Relaxed structures from a DFT study of an adatom of Cr on free-standing monolayer h-BN

They can include metastable forms and reference structures, such as a clean host or a free molecule. Learned potentials proposed many of the starting structures, and made any amorphous part.

A slab (B81CrN81, charge -1, net moment 5 μB), relaxed in HSE06:
163
Lattice="22.4557 0 0 -11.2278 19.4472 0 0 0 16" pbc="T T F"
B 0.003 0.006 5.942
B 2.494 0.006 5.948
B 19.966 0.007 5.948
N 0.001 1.45 5.949
N 8.734 12.254 5.948
N 11.229 12.254 5.942
N 13.724 12.254 5.946
B 9.983 12.978 5.944
B 12.477 12.979 5.942
N -7.484 14.415 5.943
N 7.486 14.414 5.946
N 9.981 14.415 5.932
N 12.477 14.415 5.927
B -8.733 15.138 5.937
B 8.737 15.137 5.941
B 11.231 15.138 5.931
N -8.731 16.575 5.919
N 8.734 16.575 5.934
N 11.229 16.575 5.91
B -9.979 17.295 5.934
B -7.488 17.295 5.946
B 7.49 17.295 5.947
B 9.985 17.295 5.933
N -9.979 18.736 5.922
N -7.484 18.736 5.946
N 7.487 18.736 5.947
N 9.982 18.736 5.931
B 4.987 0.007 5.963
B 7.483 0.008 5.971
B 9.98 0.008 5.971
B 12.477 0.008 5.967
B 14.974 0.008 5.962
B 17.47 0.008 5.956
N 2.496 1.45 5.955
N 4.991 1.45 5.966
N 7.486 1.449 5.971
N 9.981 1.449 5.97
N 12.477 1.449 5.966
N 14.972 1.449 5.961
N 17.467 1.449 5.957
N 19.962 1.45 5.952
B -1.244 2.167 5.958
B 1.249 2.167 5.961
B 3.741 2.167 5.967
B 6.236 2.168 5.972
B 8.732 2.169 5.972
B 11.228 2.169 5.969
B 13.725 2.169 5.965
B 16.221 2.169 5.961
B 18.717 2.168 5.959
N -1.246 3.611 5.963
N 1.249 3.611 5.966
N 3.743 3.611 5.97
N 6.238 3.611 5.972
N 8.734 3.61 5.97
N 11.229 3.61 5.966
N 13.724 3.61 5.963
N 16.22 3.61 5.961
N 18.715 3.611 5.961
B -2.492 4.329 5.965
B 0.002 4.329 5.968
B 2.495 4.329 5.971
B 4.989 4.329 5.973
B 7.485 4.33 5.972
B 9.981 4.331 5.968
B 12.477 4.331 5.965
B 14.973 4.331 5.963
B 17.469 4.33 5.963
N -2.493 5.772 5.966
N 0.001 5.772 5.969
N 2.496 5.772 5.971
N 4.991 5.772 5.971
N 7.486 5.772 5.969
N 9.981 5.772 5.965
N 12.477 5.772 5.962
N 14.972 5.772 5.961
N 17.467 5.771 5.962
B -3.74 6.491 5.965
B -1.246 6.491 5.969
B 1.249 6.49 5.971
B 3.743 6.491 5.972
B 6.238 6.491 5.97
B 8.733 6.492 5.967
B 11.229 6.493 5.963
B 13.724 6.493 5.961
B 16.22 6.492 5.962
N -3.741 7.932 5.964
N -1.246 7.932 5.967
N 1.249 7.932 5.969
N 3.744 7.932 5.969
N 6.239 7.932 5.966
N 8.734 7.932 5.962
N 11.229 7.933 5.958
N 13.724 7.933 5.958
N 16.22 7.932 5.96
B -4.989 8.653 5.963
B -2.494 8.653 5.966
B 0.001 8.652 5.969
B 2.496 8.652 5.969
B 4.991 8.653 5.967
B 7.486 8.654 5.963
B 9.981 8.655 5.959
B 12.477 8.655 5.957
B 14.972 8.654 5.959
N -4.989 10.093 5.961
N -2.494 10.093 5.965
N 0.001 10.093 5.966
N 2.496 10.093 5.966
N 4.991 10.093 5.963
N 7.486 10.093 5.958
N 9.981 10.093 5.953
N 12.477 10.094 5.952
N 14.972 10.093 5.955
B -6.237 10.816 5.959
B -3.742 10.814 5.964
B -1.247 10.813 5.967
B 1.249 10.813 5.967
B 3.744 10.814 5.964
B 6.239 10.814 5.96
B 8.735 10.816 5.955
B 11.229 10.817 5.951
B 13.724 10.817 5.953
N -6.236 12.254 5.956
N -3.741 12.254 5.963
N -1.246 12.254 5.966
N 1.249 12.254 5.965
N 3.744 12.254 5.961
N 6.239 12.254 5.955
B -7.485 12.978 5.951
B -4.99 12.976 5.961
B -2.495 12.975 5.966
B 0.001 12.974 5.966
B 2.497 12.974 5.964
B 4.992 12.975 5.959
B 7.488 12.976 5.951
N -4.989 14.414 5.959
N -2.494 14.414 5.966
N 0.001 14.414 5.966
N 2.496 14.414 5.962
N 4.991 14.414 5.956
B -6.24 15.136 5.955
B -3.744 15.135 5.966
B -1.247 15.135 5.968
B 1.249 15.134 5.966
B 3.745 15.135 5.96
B 6.241 15.135 5.952
N -6.237 16.575 5.951
N -3.741 16.575 5.966
N -1.246 16.575 5.968
N 1.249 16.575 5.965
N 3.744 16.575 5.959
N 6.239 16.575 5.95
B -4.993 17.295 5.964
B -2.496 17.295 5.97
B 0.001 17.295 5.968
B 2.497 17.295 5.964
B 4.994 17.295 5.957
N -4.989 18.736 5.964
N -2.494 18.736 5.97
N 0.001 18.736 5.968
N 2.496 18.736 5.963
N 4.992 18.736 5.957
Cr 12.334 17.213 10.09

A slab (B81CrN81, charge +1, net moment 5 μB), relaxed in rev-vdW-DF2:
163
Lattice="22.5838 0 0 -11.2919 19.5581 0 0 0 16" pbc="T T F"
B 5.027 0.003 6.837
B 7.531 0.002 6.795
B 10.037 0.002 6.78
B 12.543 0.002 6.795
B 15.048 0.003 6.837
N 7.529 1.45 6.79
N 10.037 1.45 6.776
N 12.546 1.45 6.791
N 5.021 1.45 6.831
N 15.054 1.45 6.831
B 3.774 2.179 6.849
B 6.279 2.176 6.803
B 8.784 2.175 6.777
B 11.29 2.175 6.778
B 13.796 2.176 6.804
N 3.766 3.623 6.83
N 6.275 3.623 6.792
N 8.783 3.622 6.771
N 11.291 3.622 6.772
N 13.8 3.623 6.794
N 16.308 3.623 6.832
B 5.024 4.349 6.801
B 7.531 4.348 6.776
B 10.037 4.347 6.767
B 12.544 4.348 6.777
B 15.051 4.349 6.804
B 2.516 4.352 6.835
B 17.558 4.352 6.837
N -2.51 5.794 6.832
N 0.001 5.794 6.831
N 2.511 5.795 6.812
N 5.02 5.795 6.788
N 7.529 5.795 6.77
N 10.037 5.795 6.764
N 12.546 5.795 6.772
N 15.055 5.795 6.791
N 17.564 5.795 6.814
B -3.767 6.522 6.812
B -1.255 6.522 6.819
B 1.257 6.522 6.81
B 3.767 6.521 6.792
B 6.276 6.52 6.775
B 8.783 6.519 6.766
B 11.291 6.519 6.767
B 13.799 6.52 6.778
B 16.307 6.521 6.795
N -3.764 7.967 6.793
N -1.255 7.967 6.796
N 1.255 7.967 6.79
N 3.765 7.968 6.781
N 6.274 7.968 6.773
N 8.783 7.967 6.77
N 11.292 7.967 6.771
N 13.801 7.968 6.776
N 16.31 7.968 6.785
B -5.02 8.693 6.784
B -2.51 8.693 6.787
B 0.001 8.693 6.786
B 2.511 8.693 6.781
B 5.02 8.692 6.776
B 7.529 8.69 6.775
B 10.037 8.689 6.775
B 12.546 8.69 6.777
B 15.055 8.692 6.78
N -5.019 10.141 6.779
N -2.51 10.141 6.776
N 0 10.141 6.775
N 2.51 10.141 6.776
N 5.019 10.141 6.781
N 7.528 10.14 6.787
N 10.037 10.14 6.792
N 12.546 10.14 6.79
N 15.055 10.141 6.784
B -6.274 10.864 6.784
B -3.764 10.865 6.776
B -1.255 10.866 6.772
B 1.255 10.865 6.774
B 3.764 10.864 6.78
B 6.273 10.862 6.791
B 8.782 10.859 6.801
B 11.292 10.859 6.802
B 13.801 10.862 6.794
N -6.274 12.314 6.793
N -3.765 12.315 6.777
N -1.255 12.314 6.77
N 1.255 12.315 6.774
N 3.765 12.314 6.79
N 6.274 12.313 6.811
N 8.783 12.312 6.829
N 11.292 12.312 6.83
N 13.801 12.313 6.814
B -7.527 13.035 6.812
B -5.018 13.038 6.788
B -2.509 13.039 6.773
B 0 13.039 6.772
B 2.509 13.038 6.785
B 5.018 13.035 6.809
B 7.527 13.03 6.834
B 10.037 13.027 6.849
B 12.548 13.03 6.837
N -7.529 14.488 6.833
N -5.02 14.488 6.798
N -2.51 14.488 6.777
N 0 14.488 6.776
N 2.511 14.488 6.795
N 5.02 14.488 6.83
B -6.271 15.211 6.821
B -3.763 15.212 6.788
B -1.255 15.212 6.776
B 1.254 15.212 6.786
B 3.762 15.211 6.818
N -6.274 16.662 6.833
N -3.764 16.662 6.793
N -1.255 16.661 6.779
N 1.255 16.662 6.792
N 3.765 16.662 6.831
B -5.015 17.386 6.813
B -2.508 17.386 6.784
B -0.001 17.386 6.784
B 2.506 17.386 6.811
N -5.018 18.835 6.814
N -2.509 18.835 6.785
N 0 18.835 6.784
N 2.508 18.835 6.814
B 2.526 0.006 6.905
B 17.548 0.006 6.905
N 2.512 1.45 6.893
N 17.562 1.45 6.894
B -1.255 2.186 6.938
B 1.269 2.185 6.904
B 16.301 2.179 6.851
B 18.806 2.185 6.905
N -1.255 3.621 6.893
N 1.257 3.623 6.87
N 18.817 3.623 6.871
B -2.513 4.352 6.865
B 0.004 4.352 6.864
N 7.528 14.485 6.869
N 10.037 14.484 6.893
N 12.546 14.485 6.871
B -8.779 15.206 6.866
B 6.27 15.206 6.863
B 8.78 15.194 6.904
B 11.295 15.194 6.905
N -8.783 16.661 6.894
N 6.274 16.661 6.893
B -10.026 17.378 6.938
B -7.521 17.385 6.866
B 5.011 17.385 6.864
B 7.517 17.378 6.937
N -7.526 18.835 6.871
N 5.016 18.835 6.871
B 0.033 0.019 7.004
B 20.041 0.019 7.004
N 0.003 1.452 6.962
N 20.072 1.452 6.963
N 8.781 16.657 6.962
N 11.293 16.657 6.962
B 10.037 17.347 7.003
N -10.033 18.835 6.963
N 7.524 18.835 6.963
N 10.037 18.834 7.159
Cr 10.041 18.832 9.236

A slab (B144CrN144, charge +1, net moment 5 μB), relaxed in r2SCAN+rVV10:
289
Lattice="29.9931 0 0 -14.9966 25.9748 0 0 0 16" pbc="T T F"
B 7.504 0.002 6.815
B 10.001 0.002 6.788
B 12.498 0.001 6.775
B 14.996 0.001 6.776
B 17.493 0.002 6.789
B 19.99 0.002 6.817
N 7.5 1.444 6.812
N 9.999 1.444 6.786
N 12.497 1.444 6.773
N 14.996 1.444 6.774
N 17.495 1.444 6.787
N 19.994 1.444 6.813
B 6.256 2.168 6.826
B 8.752 2.167 6.795
B 11.249 2.166 6.777
B 13.747 2.166 6.771
B 16.244 2.166 6.778
B 18.741 2.167 6.796
B 21.238 2.168 6.827
N 6.251 3.609 6.816
N 8.75 3.609 6.789
N 11.248 3.608 6.773
N 13.747 3.608 6.769
N 16.246 3.608 6.774
N 18.744 3.609 6.791
N 21.243 3.609 6.818
B 5.006 4.334 6.826
B 7.503 4.332 6.797
B 10.001 4.331 6.778
B 12.498 4.33 6.768
B 14.996 4.33 6.769
B 17.493 4.331 6.779
B 19.991 4.332 6.799
B 22.488 4.334 6.827
N 2.501 5.773 6.836
N 5.001 5.773 6.812
N 7.5 5.773 6.789
N 9.999 5.773 6.774
N 12.497 5.773 6.766
N 14.996 5.773 6.766
N 17.495 5.773 6.775
N 19.994 5.773 6.791
N 22.493 5.773 6.813
N 24.992 5.773 6.837
B -3.752 6.497 6.835
B -1.25 6.497 6.843
B 1.253 6.497 6.834
B 3.754 6.497 6.815
B 6.253 6.496 6.795
B 8.751 6.495 6.778
B 11.249 6.495 6.768
B 13.747 6.494 6.764
B 16.245 6.495 6.768
B 18.743 6.495 6.779
B 21.241 6.496 6.796
B 23.74 6.497 6.817
N -3.75 7.936 6.815
N -1.25 7.935 6.82
N 1.25 7.936 6.814
N 3.75 7.937 6.801
N 6.25 7.937 6.786
N 8.749 7.937 6.773
N 11.248 7.937 6.766
N 13.747 7.937 6.764
N 16.246 7.937 6.766
N 18.745 7.937 6.774
N 21.244 7.937 6.787
N 23.743 7.937 6.802
B -5.001 8.66 6.801
B -2.5 8.66 6.809
B 0.001 8.66 6.809
B 2.502 8.66 6.8
B 5.002 8.66 6.788
B 7.501 8.659 6.777
B 9.999 8.658 6.768
B 12.498 8.658 6.764
B 14.996 8.658 6.764
B 17.494 8.658 6.769
B 19.993 8.659 6.778
B 22.492 8.66 6.789
N -4.999 10.1 6.789
N -2.5 10.1 6.794
N 0 10.1 6.794
N 2.5 10.101 6.788
N 5 10.101 6.78
N 7.499 10.101 6.773
N 9.998 10.101 6.768
N 12.497 10.101 6.766
N 14.996 10.101 6.766
N 17.495 10.101 6.769
N 19.995 10.101 6.774
N 22.494 10.101 6.781
B -6.25 10.823 6.782
B -3.75 10.823 6.787
B -1.25 10.823 6.789
B 1.251 10.823 6.786
B 3.75 10.823 6.781
B 6.25 10.823 6.775
B 8.749 10.822 6.771
B 11.248 10.821 6.768
B 13.747 10.821 6.768
B 16.246 10.821 6.769
B 18.745 10.822 6.771
B 21.244 10.823 6.776
N -6.249 12.265 6.776
N -3.749 12.265 6.778
N -1.25 12.265 6.779
N 1.25 12.265 6.778
N 3.75 12.265 6.776
N 6.249 12.266 6.774
N 8.748 12.265 6.773
N 11.248 12.265 6.773
N 13.747 12.265 6.774
N 16.246 12.265 6.774
N 18.745 12.265 6.774
N 21.245 12.266 6.774
B -7.499 12.987 6.775
B -4.999 12.987 6.775
B -2.5 12.988 6.776
B 0 12.988 6.775
B 2.5 12.987 6.775
B 5 12.987 6.775
B 7.499 12.986 6.775
B 9.998 12.985 6.777
B 12.497 12.984 6.778
B 14.996 12.984 6.778
B 17.496 12.985 6.777
B 19.995 12.986 6.775
N -7.499 14.43 6.776
N -4.999 14.43 6.773
N -2.5 14.43 6.771
N 0 14.43 6.771
N 2.5 14.43 6.773
N 5 14.43 6.776
N 7.499 14.43 6.781
N 9.998 14.429 6.786
N 12.497 14.429 6.79
N 14.996 14.429 6.79
N 17.496 14.429 6.786
N 19.995 14.43 6.781
B 8.748 15.149 6.788
B 11.247 15.147 6.795
B 13.747 15.146 6.798
B 16.246 15.147 6.795
B 18.746 15.149 6.788
B -8.748 15.151 6.781
B -6.249 15.151 6.775
B -3.749 15.152 6.771
B -1.25 15.152 6.77
B 1.25 15.152 6.771
B 3.749 15.151 6.775
B 6.249 15.15 6.781
N -8.749 16.595 6.788
N -6.249 16.595 6.778
N -3.75 16.595 6.771
N -1.25 16.595 6.769
N 1.25 16.595 6.771
N 3.75 16.595 6.778
N 6.25 16.595 6.789
N 8.749 16.594 6.801
N 11.248 16.593 6.812
N 13.747 16.592 6.817
N 16.246 16.593 6.812
N 18.745 16.594 6.801
B -9.997 17.314 6.8
B -7.498 17.316 6.786
B -4.999 17.316 6.775
B -2.499 17.317 6.77
B 0 17.317 6.77
B 2.499 17.316 6.776
B 4.999 17.316 6.786
B 7.498 17.314 6.801
B 9.997 17.311 6.816
B 12.497 17.308 6.826
B 14.997 17.308 6.826
B 17.497 17.311 6.815
N -9.999 18.76 6.814
N -7.5 18.76 6.794
N -5 18.76 6.779
N -2.5 18.76 6.771
N 0 18.76 6.771
N 2.5 18.76 6.779
N 5 18.76 6.794
N 7.5 18.76 6.815
N 9.998 18.758 6.836
N 17.495 18.758 6.836
B -11.246 19.477 6.834
B -8.747 19.48 6.809
B -6.248 19.481 6.788
B -3.749 19.481 6.775
B -1.25 19.481 6.771
B 1.25 19.481 6.776
B 3.749 19.481 6.789
B 6.248 19.48 6.809
B 8.747 19.476 6.834
N -8.75 20.925 6.82
N -6.25 20.925 6.794
N -3.75 20.925 6.778
N -1.25 20.925 6.773
N 1.25 20.925 6.778
N 3.75 20.925 6.794
N 6.25 20.925 6.821
B -9.995 21.644 6.842
B -7.496 21.646 6.809
B -4.998 21.646 6.786
B -2.499 21.646 6.775
B 0 21.646 6.775
B 2.499 21.646 6.787
B 4.997 21.646 6.809
B 7.495 21.644 6.843
N -7.499 23.09 6.814
N -4.999 23.09 6.788
N -2.5 23.089 6.776
N 0 23.089 6.776
N 2.5 23.09 6.789
N 5 23.09 6.815
B -8.743 23.811 6.834
B -6.246 23.811 6.8
B -3.748 23.811 6.781
B -1.25 23.811 6.775
B 1.249 23.811 6.782
B 3.747 23.811 6.801
B 6.244 23.811 6.835
N -8.747 25.255 6.836
N -6.248 25.254 6.801
N -3.749 25.254 6.781
N -1.25 25.254 6.774
N 1.249 25.254 6.781
N 3.749 25.254 6.802
N 6.247 25.255 6.837
B 2.517 0.007 6.916
B 5.008 0.004 6.857
B 22.485 0.004 6.859
B 24.977 0.007 6.918
N 2.503 1.445 6.907
N 5.001 1.445 6.852
N 22.492 1.445 6.854
N 24.991 1.445 6.909
B -1.25 2.178 6.945
B 1.264 2.177 6.916
B 3.76 2.171 6.869
B 23.733 2.171 6.871
B 26.229 2.177 6.918
N -1.25 3.607 6.908
N 1.252 3.609 6.888
N 3.752 3.609 6.852
N 23.742 3.609 6.854
N 26.241 3.609 6.889
B -2.503 4.336 6.883
B 0.004 4.336 6.883
B 2.507 4.336 6.857
B 24.986 4.336 6.859
N -2.5 5.771 6.855
N 0.001 5.771 6.854
N 12.497 18.757 6.852
N 14.996 18.757 6.852
B 11.246 19.471 6.858
B 13.747 19.468 6.869
B 16.248 19.471 6.857
N -11.249 20.924 6.853
N 8.75 20.924 6.854
N 11.248 20.921 6.888
N 13.747 20.921 6.907
N 16.246 20.921 6.887
B -12.493 21.639 6.882
B 9.994 21.639 6.883
B 12.494 21.627 6.917
B 15 21.627 6.916
N -12.498 23.089 6.907
N -9.999 23.09 6.854
N 7.499 23.09 6.855
N 9.998 23.089 6.909
B -13.735 23.803 6.944
B -11.239 23.81 6.882
B 8.74 23.81 6.884
B 11.236 23.803 6.946
N -11.245 25.255 6.887
N 8.746 25.255 6.889
B 0.033 0.019 7
B 27.461 0.019 7.001
N 0.003 1.446 6.967
N 27.491 1.446 6.968
N 12.496 23.085 6.967
N 14.998 23.085 6.967
B 13.747 23.773 7
N -13.743 25.254 6.966
N 11.244 25.254 6.968
N 13.747 25.253 7.15
Cr 13.748 25.252 9.236

A slab (B81CrN81, net moment 6 μB), relaxed in r2SCAN+rVV10:
163
Lattice="22.4948 0 0 -11.2474 19.4811 0 0 0 16" pbc="T T F"
B 0.012 0.008 6.704
B 2.507 0.005 6.688
B 5.005 0.004 6.684
B 7.503 0.004 6.682
B 10.002 0.004 6.683
B 12.501 0.004 6.687
B 15 0.004 6.69
B 17.497 0.005 6.692
B 19.992 0.008 6.706
N 0.005 1.449 6.692
N 2.505 1.447 6.689
N 5.004 1.447 6.684
N 7.503 1.447 6.682
N 10.002 1.447 6.683
N 12.501 1.447 6.687
N 15.001 1.447 6.692
N 17.5 1.447 6.695
N 19.999 1.449 6.694
B -1.245 2.171 6.695
B 1.256 2.171 6.691
B 3.755 2.169 6.687
B 6.254 2.169 6.683
B 8.753 2.169 6.682
B 11.252 2.169 6.685
B 13.751 2.169 6.69
B 16.25 2.169 6.695
B 18.748 2.171 6.696
N -1.245 3.612 6.695
N 1.255 3.612 6.691
N 3.754 3.612 6.687
N 6.253 3.612 6.683
N 8.753 3.612 6.683
N 11.252 3.612 6.686
N 13.751 3.612 6.691
N 16.25 3.612 6.695
N 18.75 3.612 6.696
B -2.495 4.334 6.697
B 0.005 4.334 6.694
B 2.505 4.334 6.69
B 5.004 4.333 6.685
B 7.503 4.333 6.683
B 10.002 4.333 6.684
B 12.501 4.333 6.688
B 15 4.333 6.693
B 17.5 4.334 6.696
N -2.495 5.776 6.697
N 0.005 5.776 6.694
N 2.504 5.776 6.69
N 5.004 5.776 6.685
N 7.503 5.776 6.683
N 10.002 5.776 6.684
N 12.502 5.776 6.688
N 15.001 5.776 6.693
N 17.5 5.776 6.696
B -3.745 6.498 6.696
B -1.245 6.498 6.695
B 1.254 6.498 6.692
B 3.754 6.498 6.688
B 6.253 6.498 6.684
B 8.753 6.497 6.684
B 11.252 6.497 6.686
B 13.751 6.498 6.691
B 16.25 6.498 6.695
N -3.745 7.941 6.695
N -1.245 7.941 6.694
N 1.254 7.941 6.691
N 3.754 7.941 6.687
N 6.253 7.941 6.685
N 8.752 7.94 6.684
N 11.252 7.94 6.686
N 13.751 7.941 6.69
N 16.251 7.941 6.693
B -4.994 8.662 6.694
B -2.495 8.662 6.694
B 0.005 8.662 6.692
B 2.504 8.662 6.689
B 5.003 8.662 6.686
B 7.503 8.662 6.685
B 10.002 8.662 6.685
B 12.502 8.662 6.688
B 15.001 8.662 6.691
N -4.994 10.105 6.691
N -2.495 10.105 6.692
N 0.004 10.105 6.691
N 2.504 10.105 6.689
N 5.003 10.105 6.686
N 7.503 10.105 6.685
N 10.002 10.105 6.686
N 12.502 10.105 6.687
N 15.001 10.105 6.69
B -6.244 10.827 6.69
B -3.745 10.827 6.691
B -1.245 10.827 6.691
B 1.254 10.827 6.689
B 3.754 10.827 6.687
B 6.253 10.826 6.686
B 8.752 10.826 6.686
B 11.252 10.826 6.687
B 13.751 10.826 6.688
N -6.244 12.27 6.688
N -3.745 12.27 6.688
N -1.245 12.27 6.688
N 1.254 12.27 6.688
N 3.754 12.27 6.687
N 6.253 12.269 6.686
N 8.752 12.269 6.686
N 11.252 12.269 6.686
N 13.751 12.269 6.687
B -7.494 12.991 6.687
B -4.994 12.991 6.687
B -2.495 12.991 6.687
B 0.004 12.991 6.688
B 2.504 12.991 6.687
B 5.003 12.991 6.687
B 7.502 12.99 6.686
B 10.002 12.99 6.687
B 12.502 12.99 6.686
N -7.494 14.434 6.685
N -4.994 14.434 6.685
N -2.495 14.434 6.685
N 0.004 14.434 6.686
N 2.504 14.434 6.687
N 5.003 14.434 6.687
N 7.502 14.433 6.686
N 10.002 14.434 6.687
N 12.502 14.433 6.685
B -8.743 15.155 6.685
B -6.244 15.156 6.685
B -3.745 15.156 6.684
B -1.245 15.156 6.685
B 1.254 15.156 6.686
B 3.753 15.156 6.687
B 6.252 15.155 6.687
B 8.752 15.153 6.687
B 11.253 15.153 6.687
N -8.743 16.599 6.684
N -6.244 16.599 6.683
N -3.745 16.599 6.683
N -1.245 16.599 6.684
N 1.254 16.599 6.686
N 3.753 16.599 6.687
N 6.253 16.599 6.687
N 8.751 16.597 6.688
N 11.253 16.597 6.687
B -9.991 17.319 6.688
B -7.493 17.32 6.684
B -4.994 17.32 6.683
B -2.495 17.32 6.683
B 0.004 17.32 6.685
B 2.503 17.32 6.687
B 5.002 17.32 6.689
B 7.5 17.319 6.69
B 10.002 17.312 6.702
N -9.991 18.763 6.688
N -7.493 18.763 6.684
N -4.994 18.763 6.682
N -2.495 18.763 6.682
N 0.004 18.763 6.684
N 2.503 18.763 6.688
N 5.002 18.763 6.69
N 7.501 18.763 6.691
N 10.002 18.763 6.723
Cr 10.012 18.765 9.318

A slab (B81CrN81, net moment 6 μB), relaxed in rev-vdW-DF2:
163
Lattice="22.5838 0 0 -11.2919 19.5581 0 0 0 16" pbc="T T F"
B 2.516 0.004 6.681
B 5.021 0.001 6.68
B 7.529 0 6.685
B 10.038 0 6.688
B 12.547 0 6.693
B 15.055 0 6.69
B 17.564 0 6.687
B 20.072 0.001 6.682
B 22.577 0.004 6.682
N 5.019 1.449 6.683
N 7.528 1.449 6.687
N 10.038 1.449 6.695
N 12.547 1.449 6.705
N 15.056 1.449 6.697
N 17.565 1.449 6.69
N 20.074 1.449 6.685
N -0.001 1.451 6.669
N 2.51 1.451 6.668
B -1.257 2.175 6.681
B 1.255 2.176 6.671
B 3.766 2.175 6.679
B 6.274 2.174 6.688
B 8.783 2.173 6.695
B 11.292 2.173 6.71
B 13.801 2.173 6.71
B 16.31 2.173 6.697
B 18.819 2.174 6.691
N -1.255 3.623 6.689
N 1.255 3.622 6.678
N 3.765 3.623 6.688
N 6.274 3.622 6.694
N 8.783 3.622 6.703
N 11.292 3.622 6.727
N 13.801 3.622 6.728
N 16.31 3.622 6.705
N 18.819 3.622 6.696
B -2.51 4.347 6.698
B 0 4.347 6.691
B 2.51 4.347 6.69
B 5.019 4.347 6.696
B 7.528 4.346 6.701
B 10.038 4.346 6.719
B 12.547 4.346 6.737
B 15.056 4.346 6.721
B 17.565 4.346 6.703
N -2.51 5.795 6.707
N 0 5.795 6.705
N 2.509 5.795 6.704
N 5.019 5.795 6.705
N 7.528 5.795 6.706
N 10.037 5.795 6.726
N 12.547 5.795 6.747
N 15.056 5.795 6.728
N 17.565 5.795 6.708
B -3.764 6.519 6.71
B -1.255 6.52 6.713
B 1.255 6.52 6.711
B 3.764 6.52 6.712
B 6.274 6.519 6.707
B 8.783 6.519 6.714
B 11.292 6.519 6.738
B 13.801 6.519 6.738
B 16.31 6.519 6.716
N -3.764 7.968 6.713
N -1.255 7.968 6.725
N 1.255 7.968 6.725
N 3.764 7.968 6.724
N 6.273 7.968 6.711
N 8.783 7.968 6.71
N 11.292 7.968 6.731
N 13.801 7.968 6.732
N 16.31 7.968 6.712
B -5.019 8.692 6.709
B -2.509 8.692 6.721
B 0 8.692 6.732
B 2.509 8.692 6.731
B 5.019 8.692 6.72
B 7.528 8.692 6.707
B 10.037 8.692 6.713
B 12.547 8.692 6.724
B 15.056 8.692 6.714
N -5.019 10.141 6.704
N -2.509 10.141 6.724
N 0 10.141 6.741
N 2.509 10.141 6.74
N 5.019 10.141 6.723
N 7.528 10.141 6.703
N 10.037 10.141 6.699
N 12.547 10.141 6.704
N 15.056 10.141 6.699
B -6.273 10.865 6.696
B -3.764 10.865 6.712
B -1.255 10.865 6.733
B 1.255 10.866 6.742
B 3.764 10.865 6.733
B 6.273 10.865 6.711
B 8.783 10.865 6.696
B 11.292 10.865 6.695
B 13.801 10.865 6.695
N -6.273 12.314 6.689
N -3.764 12.314 6.708
N -1.255 12.314 6.73
N 1.255 12.314 6.739
N 3.764 12.314 6.73
N 6.273 12.314 6.708
N 8.782 12.314 6.689
N 11.292 12.314 6.683
N 13.801 12.314 6.683
B -7.528 13.037 6.684
B -5.018 13.038 6.696
B -2.509 13.038 6.715
B 0 13.039 6.731
B 2.509 13.039 6.731
B 5.019 13.038 6.716
B 7.528 13.038 6.696
B 10.037 13.037 6.684
B 12.547 13.037 6.682
N -7.527 14.486 6.681
N -5.018 14.487 6.692
N -2.509 14.487 6.707
N 0 14.487 6.718
N 2.509 14.487 6.718
N 5.019 14.487 6.707
N 7.528 14.487 6.693
N 10.037 14.486 6.682
N 12.547 14.487 6.679
B -8.782 15.209 6.679
B -6.273 15.211 6.685
B -3.764 15.211 6.696
B -1.254 15.212 6.707
B 1.255 15.212 6.712
B 3.764 15.212 6.708
B 6.273 15.211 6.697
B 8.782 15.211 6.686
B 11.291 15.209 6.68
N -8.781 16.659 6.677
N -6.273 16.66 6.683
N -3.764 16.66 6.689
N -1.254 16.66 6.695
N 1.255 16.66 6.698
N 3.764 16.66 6.696
N 6.273 16.66 6.691
N 8.782 16.66 6.684
N 11.291 16.659 6.678
B -7.526 17.384 6.679
B -5.018 17.385 6.685
B -2.509 17.385 6.689
B 0 17.385 6.692
B 2.509 17.385 6.693
B 5.018 17.385 6.691
B 7.527 17.385 6.687
B 10.035 17.384 6.68
B 12.547 17.377 6.686
N -10.037 18.834 6.691
N -7.526 18.833 6.675
N -5.018 18.834 6.683
N -2.509 18.834 6.685
N 0 18.834 6.688
N 2.509 18.834 6.689
N 5.018 18.834 6.687
N 7.527 18.834 6.685
N 10.035 18.833 6.677
Cr -10.037 18.856 9.332
